Relaxed crystal structures

Ti4Hg2ON (P-3m1), relaxed in r2SCAN:
{"group": "P-3m1", "cell": {"a": 3.113, "c": 13.534}, "sites": [["Ti", "2d", "1/3", "2/3", 0.0775], ["Ti", "2d", "1/3", "2/3", 0.4209], ["Hg", "2d", "1/3", "2/3", 0.7518], ["O", "1a", 0, 0, 0], ["N", "1b", 0, 0, 0.5]]}

MgTi3ON3 (P4/mmm), relaxed in r2SCAN:
{"group": "P4/mmm", "cell": {"a": 2.978, "c": 8.587}, "sites": [["Mg", "1a", 0, 0, 0], ["O", "1c", 0.5, 0.5, 0], ["Ti", "2h", 0.5, 0.5, 0.2639], ["N", "2g", 0, 0, 0.2489], ["Ti", "1b", 0, 0, 0.5], ["N", "1d", 0.5, 0.5, 0.5]]}

Ti4Ag3O (P-3m1), relaxed in r2SCAN:
{"group": "P-3m1", "cell": {"a": 2.935, "c": 16.499}, "sites": [["O", "1a", 0, 0, 0], ["Ti", "2d", "1/3", "2/3", 0.0805], ["Ti", "2d", "2/3", "1/3", 0.2143], ["Ag", "2d", "1/3", "2/3", 0.3562], ["Ag", "1b", 0, 0, 0.5]]}

Ti3Ag3O (P4/mmm), relaxed in r2SCAN:
{"group": "P4/mmm", "cell": {"a": 2.901, "c": 12.539}, "sites": [["Ti", "1a", 0, 0, 0], ["O", "1c", 0.5, 0.5, 0], ["Ti", "2h", 0.5, 0.5, 0.167], ["Ag", "2g", 0, 0, 0.334], ["Ag", "1d", 0.5, 0.5, 0.5]]}

Sc2Ti2ON3 (R-3m), relaxed in r2SCAN:
{"group": "R-3m", "cell": {"a": 3.083, "c": 30.023}, "sites": [["O", "3a", 0, 0, 0], ["Sc", "6c", 0, 0, 0.3796], ["N", "6c", 0, 0, 0.2472], ["Ti", "6c", 0, 0, 0.1279], ["N", "3b", 0, 0, 0.5]]}
